Relaxed structures: P63mc ZnO(0001)A on Fd-3m Si(111)

4 cells of ZnO(0001)A on 3 of Si(111), with [2-1-10] along [1-21]; the film is strained by +2.9% and +2.9% in the plane and −3.1% along its normal. The learned potential PET-MAD placed the film on the substrate, for up to three pairs of terminations. DFT then relaxed up to 6 Å on each side of the interface, with the rest of the substrate held and the rest of the film rigid, and the same atoms of each slab alone.

The interface (3 H, 36 O, 48 Si and 36 Zn atoms), relaxed in r2SCAN+rVV10:
123
Lattice="0 6.6516 0 -5.7604 -3.3258 0 0 0 61.44" pbc="T T F"
H -3.829 0.006 6.932
H -5.749 3.332 6.932
H -1.909 3.332 6.932
Si -3.832 0.004 8.426
Si -5.752 3.33 8.426
Si -1.911 3.33 8.426
Si -5.753 1.111 9.182
Si -1.913 1.111 9.182
Si -3.833 4.437 9.182
Si -5.751 1.112 11.531
Si -1.911 1.112 11.531
Si -3.831 4.438 11.531
Si -5.751 -1.106 12.311
Si -3.831 2.22 12.311
Si -1.911 5.546 12.311
Si -1.92 -1.109 14.658
Si -3.84 2.217 14.658
Si 0 2.217 14.658
Si -3.84 0 15.441
Si 0 0 15.441
Si -1.92 3.326 15.441
Si -3.84 0 17.793
Si 0 0 17.793
Si -1.92 3.326 17.793
Si -3.84 -2.217 18.577
Si -1.92 1.109 18.577
Si 0 4.434 18.577
Si -3.84 -2.217 20.929
Si -1.92 1.109 20.929
Si 0 4.434 20.929
Si -1.92 -1.109 21.713
Si -3.84 2.217 21.713
Si 0 2.217 21.713
Si -1.92 -1.109 24.064
Si -3.84 2.217 24.064
Si 0 2.217 24.064
Si -3.84 0 24.848
Si 0 0 24.848
Si -1.92 3.326 24.848
Si -5.753 -3.304 27.2
Si -3.839 -0.016 27.212
Si -1.925 3.319 27.197
Si -0.003 4.454 27.944
Si -1.927 1.108 28.003
Si -3.821 4.417 28.04
Si -0.042 4.468 30.269
Si -1.952 1.058 30.361
Si -3.781 4.351 30.413
Si -5.734 -1.091 31.037
Si -3.887 2.107 31.262
Si -1.891 5.54 31.299
O -5.641 -0.897 32.639
Zn -1.612 -0.625 33.743
Zn -4.392 1.23 33.706
Zn -4.555 -2.07 33.987
Zn -1.411 2.768 33.991
O -3.394 2.957 34.34
O -3.497 -0.43 34.411
O -0.508 4.499 34.426
O -0.703 0.966 34.541
Zn -3.463 -0.455 36.388
Zn -3.442 2.867 36.356
Zn -0.547 4.513 36.398
Zn -0.613 1.115 36.484
O -4.424 -2.139 36.925
O -4.392 1.217 36.94
O -1.526 2.838 36.927
O -1.57 -0.542 36.976
Zn -4.417 -2.149 38.925
Zn -1.537 -0.486 38.925
Zn -4.417 1.177 38.925
Zn -1.537 2.84 38.925
O -3.458 -0.486 39.453
O -0.578 1.177 39.453
O -3.458 2.84 39.453
O -0.578 4.503 39.453
Zn -3.457 -0.487 41.445
Zn -0.577 1.176 41.445
Zn -3.457 2.839 41.445
Zn -0.577 4.502 41.445
O -4.416 -2.15 41.973
O -1.536 -0.487 41.973
O -4.416 1.176 41.973
O -1.536 2.839 41.973
Zn -4.417 -2.149 43.964
Zn -1.537 -0.486 43.964
Zn -4.417 1.177 43.964
Zn -1.537 2.84 43.964
O -3.458 -0.486 44.492
O -0.578 1.177 44.492
O -3.458 2.84 44.492
O -0.578 4.503 44.492
Zn -3.457 -0.487 46.484
Zn -0.577 1.176 46.484
Zn -3.457 2.839 46.484
Zn -0.577 4.502 46.484
O -4.416 -2.15 47.012
O -1.536 -0.487 47.012
O -4.416 1.176 47.012
O -1.536 2.839 47.012
Zn -4.417 -2.149 49.003
Zn -1.537 -0.486 49.003
Zn -4.417 1.177 49.003
Zn -1.537 2.84 49.003
O -3.458 -0.486 49.531
O -0.578 1.177 49.531
O -3.458 2.84 49.531
O -0.578 4.503 49.531
Zn -3.429 -0.487 51.511
Zn -0.591 1.152 51.51
Zn -3.459 2.837 51.511
Zn -0.591 4.525 51.511
O -1.536 -0.486 52.03
O -4.409 -2.162 52.069
O -4.411 1.188 52.072
O -1.552 2.84 52.067
Zn -4.574 -1.873 54.006
Zn -4.577 0.902 54.011
Zn -1.217 2.84 54.004
Zn -1.536 -0.484 54.082
O -3.421 -0.484 54.506
O -0.592 1.148 54.509
O -0.595 4.535 54.507

The strained slab of P63mc ZnO(0001)A alone (36 O and 36 Zn atoms), relaxed in r2SCAN+rVV10:
72
Lattice="0 6.6516 0 -5.7604 -3.3258 0 0 0 35.84" pbc="T T F"
O -5.37 -0.485 7.021
Zn -4.51 -1.974 8.036
Zn -4.51 1.004 8.036
Zn -1.329 2.841 8.037
O -3.45 2.84 8.399
Zn -1.53 -0.485 8.656
O -3.398 -0.486 8.826
O -0.596 1.132 8.826
O -0.596 4.549 8.827
Zn -3.45 2.839 10.459
Zn -3.485 -0.487 10.79
Zn -0.552 1.206 10.79
Zn -0.552 4.471 10.79
O -4.386 -2.192 11.238
O -4.386 1.217 11.237
O -1.577 2.839 11.237
O -1.53 -0.487 11.261
Zn -4.409 -2.152 13.227
Zn -1.529 -0.489 13.227
Zn -4.409 1.174 13.227
Zn -1.529 2.837 13.227
O -3.45 -0.489 13.755
O -0.57 1.174 13.755
O -3.45 2.837 13.755
O -0.57 4.5 13.755
Zn -3.449 -0.489 15.747
Zn -0.569 1.174 15.747
Zn -3.449 2.837 15.747
Zn -0.569 4.499 15.747
O -4.408 -2.152 16.275
O -1.528 -0.489 16.275
O -4.408 1.174 16.275
O -1.528 2.837 16.275
Zn -4.409 -2.152 18.267
Zn -1.529 -0.489 18.267
Zn -4.409 1.174 18.267
Zn -1.529 2.837 18.267
O -3.45 -0.489 18.794
O -0.57 1.174 18.794
O -3.45 2.837 18.794
O -0.57 4.5 18.794
Zn -3.449 -0.489 20.786
Zn -0.569 1.174 20.786
Zn -3.449 2.837 20.786
Zn -0.569 4.499 20.786
O -4.408 -2.152 21.315
O -1.528 -0.489 21.315
O -4.408 1.174 21.315
O -1.528 2.837 21.315
Zn -4.409 -2.152 23.306
Zn -1.529 -0.489 23.306
Zn -4.409 1.174 23.306
Zn -1.529 2.837 23.306
O -3.45 -0.489 23.834
O -0.57 1.174 23.834
O -3.45 2.837 23.834
O -0.57 4.5 23.834
Zn -3.421 -0.489 25.814
Zn -0.583 1.149 25.812
Zn -3.451 2.835 25.813
Zn -0.583 4.523 25.813
O -1.528 -0.488 26.332
O -4.401 -2.164 26.371
O -4.403 1.186 26.374
O -1.544 2.837 26.369
Zn -4.566 -1.876 28.308
Zn -4.569 0.899 28.313
Zn -1.209 2.837 28.307
Zn -1.528 -0.486 28.384
O -3.413 -0.486 28.808
O -0.584 1.145 28.811
O -0.587 4.532 28.809

The interface (3 H, 36 O, 48 Si and 36 Zn atoms), relaxed in r2SCAN+rVV10:
123
Lattice="0 6.6516 0 -5.7604 -3.3258 0 0 0 61.44" pbc="T T F"
H -3.829 0.006 6.536
H -5.749 3.332 6.536
H -1.909 3.332 6.536
Si -3.832 0.004 8.029
Si -5.752 3.33 8.029
Si -1.911 3.33 8.029
Si -5.753 1.111 8.785
Si -1.913 1.111 8.785
Si -3.833 4.437 8.785
Si -5.751 1.112 11.134
Si -1.911 1.112 11.134
Si -3.831 4.438 11.134
Si -5.751 -1.106 11.914
Si -3.831 2.22 11.914
Si -1.911 5.546 11.914
Si -1.92 -1.109 14.261
Si -3.84 2.217 14.261
Si 0 2.217 14.261
Si -3.84 0 15.045
Si 0 0 15.045
Si -1.92 3.326 15.045
Si -3.84 0 17.396
Si 0 0 17.396
Si -1.92 3.326 17.396
Si -3.84 -2.217 18.18
Si -1.92 1.109 18.18
Si 0 4.434 18.18
Si -3.84 -2.217 20.532
Si -1.92 1.109 20.532
Si 0 4.434 20.532
Si -1.92 -1.109 21.316
Si -3.84 2.217 21.316
Si 0 2.217 21.316
Si -1.92 -1.109 23.668
Si -3.84 2.217 23.668
Si 0 2.217 23.668
Si -3.84 0 24.451
Si 0 0 24.451
Si -1.92 3.326 24.451
Si -3.839 -0.014 26.807
Si -5.754 3.319 26.812
Si -1.931 3.33 26.807
Si -5.759 1.095 27.588
Si -1.923 1.108 27.576
Si -3.845 4.428 27.637
Si -5.725 1.083 29.935
Si -1.906 1.09 29.922
Si -3.803 4.41 30.009
Si -1.87 5.539 30.74
Si -5.753 -1.136 30.818
Si -3.824 2.182 30.764
O -0.093 2.172 32.431
Zn -1.65 -0.544 33.046
Zn -3.856 2.051 33.202
Zn -1 3.497 33.378
O -0.058 5.184 33.841
O -2.829 0.57 33.917
O -2.802 3.578 33.872
Zn -2.937 0.333 35.79
Zn -2.938 3.629 35.774
Zn -0.01 5.292 35.801
Zn -0.023 1.935 36.148
O -3.872 -1.351 36.392
O -0.983 0.288 36.394
O -3.889 1.987 36.42
O -0.971 3.602 36.374
Zn -3.867 -1.367 38.384
Zn -0.987 0.296 38.384
Zn -3.867 1.959 38.384
Zn -0.987 3.622 38.384
O -2.908 0.296 38.911
O -0.028 1.959 38.911
O -2.908 3.622 38.911
O -0.028 5.285 38.911
Zn -2.907 0.296 40.903
Zn -0.027 1.959 40.903
Zn -2.907 3.622 40.903
Zn -0.027 5.284 40.903
O -3.867 -1.367 41.432
O -0.987 0.296 41.432
O -3.867 1.959 41.432
O -0.987 3.622 41.432
Zn -3.867 -1.367 43.423
Zn -0.987 0.296 43.423
Zn -3.867 1.959 43.423
Zn -0.987 3.622 43.423
O -2.908 0.296 43.951
O -0.028 1.959 43.951
O -2.908 3.622 43.951
O -0.028 5.285 43.951
Zn -2.907 0.296 45.943
Zn -0.027 1.959 45.943
Zn -2.907 3.622 45.943
Zn -0.027 5.284 45.943
O -3.867 -1.367 46.471
O -0.987 0.296 46.471
O -3.867 1.959 46.471
O -0.987 3.622 46.471
Zn -3.867 -1.367 48.462
Zn -0.987 0.296 48.462
Zn -3.867 1.959 48.462
Zn -0.987 3.622 48.462
O -2.908 0.296 48.99
O -0.028 1.959 48.99
O -2.908 3.622 48.99
O -0.028 5.285 48.99
Zn -0.028 5.284 50.939
Zn -5.755 -1.369 50.981
Zn -2.923 0.267 50.981
Zn -2.924 3.648 50.982
O -0.987 3.621 51.45
O -0.987 0.298 51.452
O -3.866 1.958 51.451
O -3.867 -1.366 51.685
Zn -0.915 0.174 53.406
Zn -4.01 1.962 53.406
Zn -0.914 3.747 53.403
Zn -3.867 -1.366 53.728
O -0.027 5.288 54.006
O -2.848 0.403 54.102
O -0.147 1.962 54.102
O -2.846 3.52 54.101
Zn -1.947 1.963 54.879

The strained slab of P63mc ZnO(0001)A alone (36 O and 36 Zn atoms), relaxed in r2SCAN+rVV10:
72
Lattice="0 6.6516 0 -5.7604 -3.3258 0 0 0 34.56" pbc="T T F"
Zn -0.982 0.303 6.686
Zn -3.825 1.942 6.686
Zn -0.982 3.586 6.686
O -2.847 0.353 6.891
O -0.095 1.944 6.892
O -2.847 3.531 6.892
O -0.01 5.269 6.862
Zn -5.716 -1.384 8.834
Zn -2.917 0.231 8.833
Zn -2.917 3.65 8.834
Zn -0.01 5.267 8.967
O -0.969 0.276 9.41
O -3.853 1.941 9.41
O -0.969 3.607 9.41
O -3.85 -1.385 9.454
Zn -3.849 -1.387 11.404
Zn -0.969 0.276 11.404
Zn -3.849 1.939 11.404
Zn -0.969 3.602 11.404
O -2.89 0.276 11.932
O -0.01 1.939 11.932
O -2.89 3.602 11.932
O -0.01 5.265 11.932
Zn -2.889 0.275 13.924
Zn -0.009 1.938 13.924
Zn -2.889 3.601 13.924
Zn -0.009 5.264 13.924
O -3.849 -1.388 14.452
O -0.969 0.275 14.452
O -3.849 1.938 14.452
O -0.969 3.601 14.452
Zn -3.849 -1.387 16.444
Zn -0.969 0.276 16.444
Zn -3.849 1.939 16.444
Zn -0.969 3.602 16.444
O -2.89 0.276 16.971
O -0.01 1.939 16.971
O -2.89 3.602 16.971
O -0.01 5.265 16.971
Zn -2.889 0.275 18.963
Zn -0.009 1.938 18.963
Zn -2.889 3.601 18.963
Zn -0.009 5.264 18.963
O -3.849 -1.388 19.492
O -0.969 0.275 19.492
O -3.849 1.938 19.492
O -0.969 3.601 19.492
Zn -3.849 -1.387 21.483
Zn -0.969 0.276 21.483
Zn -3.849 1.939 21.483
Zn -0.969 3.602 21.483
O -2.89 0.276 22.011
O -0.01 1.939 22.011
O -2.89 3.602 22.011
O -0.01 5.265 22.011
Zn -5.737 -1.389 24.002
Zn -2.905 0.246 24.002
Zn -2.906 3.628 24.003
Zn -0.01 5.264 23.96
O -0.969 0.277 24.473
O -3.848 1.938 24.472
O -0.969 3.6 24.471
O -3.849 -1.387 24.706
Zn -0.897 0.154 26.426
Zn -3.992 1.942 26.426
Zn -0.896 3.727 26.424
Zn -3.849 -1.386 26.749
O -0.009 5.267 27.027
O -2.83 0.382 27.123
O -0.129 1.941 27.123
O -2.828 3.5 27.122
Zn -1.929 1.943 27.899
